Relaxed crystal structures

KCrSnSe4 (Pm), relaxed in r2SCAN+rVV10:
{"group": "Pm", "cell": {"a": 6.497, "b": 3.818, "c": 8.127, "beta": 106.53}, "sites": [["K", "1a", 0, 0, 0], ["Cr", "1a", 0.1396, 0, 0.5071], ["Sn", "1b", 0.6417, 0.5, 0.5047], ["Se", "1a", 0.5284, 0, 0.6984], ["Se", "1a", 0.7524, 0, 0.3112], ["Se", "1b", 0.0552, 0.5, 0.6894], ["Se", "1b", 0.227, 0.5, 0.3256]]}

Cr2SnS4 (P2/m), relaxed in r2SCAN+rVV10:
{"group": "P2/m", "cell": {"a": 6.073, "b": 3.583, "c": 6.726, "beta": 106.92}, "sites": [["Cr", "1a", 0, 0, 0], ["Cr", "1e", 0.5, 0.5, 0], ["Sn", "1f", 0, 0.5, 0.5], ["S", "2m", 0.2683, 0, 0.7953], ["S", "2n", 0.7689, 0.5, 0.7981]]}

CrSnO2F (P4mm), relaxed in r2SCAN+rVV10:
{"group": "P4mm", "cell": {"a": 3.92, "c": 4.018}, "sites": [["Sn", "1a", 0, 0, 0.855], ["Cr", "1b", 0.5, 0.5, 0.4947], ["O", "2c", 0.5, 0, 0.5501], ["F", "1b", 0.5, 0.5, 0.0104]]}

Cs2CrSnCl6 (P4/mmm), relaxed in r2SCAN+rVV10:
{"group": "P4/mmm", "cell": {"a": 7.362, "c": 5.369}, "sites": [["Cr", "1a", 0, 0, 0], ["Sn", "1c", 0.5, 0.5, 0], ["Cs", "2e", 0, 0.5, 0.5], ["Cl", "4j", 0.2338, 0.2338, 0], ["Cl", "1b", 0, 0, 0.5], ["Cl", "1d", 0.5, 0.5, 0.5]]}

NaCrSn2Se6 (P-31m), relaxed in r2SCAN+rVV10:
{"group": "P-31m", "cell": {"a": 6.567, "c": 7.152}, "sites": [["Cr", "1a", 0, 0, 0], ["Na", "1b", 0, 0, 0.5], ["Sn", "2c", "1/3", "2/3", 0], ["Se", "6k", 0.3195, 0, 0.2091]]}

TlCrSnS4 (Pm), relaxed in r2SCAN+rVV10:
{"group": "Pm", "cell": {"a": 6.211, "b": 3.626, "c": 7.84, "beta": 106.17}, "sites": [["Tl", "1a", 0, 0, 0], ["Cr", "1a", 0.1498, 0, 0.5084], ["Sn", "1b", 0.6509, 0.5, 0.505], ["S", "1a", 0.5349, 0, 0.6934], ["S", "1a", 0.7657, 0, 0.3182], ["S", "1b", 0.0612, 0.5, 0.685], ["S", "1b", 0.2407, 0.5, 0.3312]]}

TlCrSnS4 (P2/m), relaxed in r2SCAN+rVV10:
{"group": "P2/m", "cell": {"a": 6.206, "b": 3.625, "c": 7.738, "beta": 106.47}, "sites": [["Cr", "1a", 0, 0, 0], ["Sn", "1e", 0.5, 0.5, 0], ["Tl", "1g", 0.5, 0, 0.5], ["S", "2m", 0.2501, 0, 0.8087], ["S", "2n", 0.7852, 0.5, 0.8206]]}
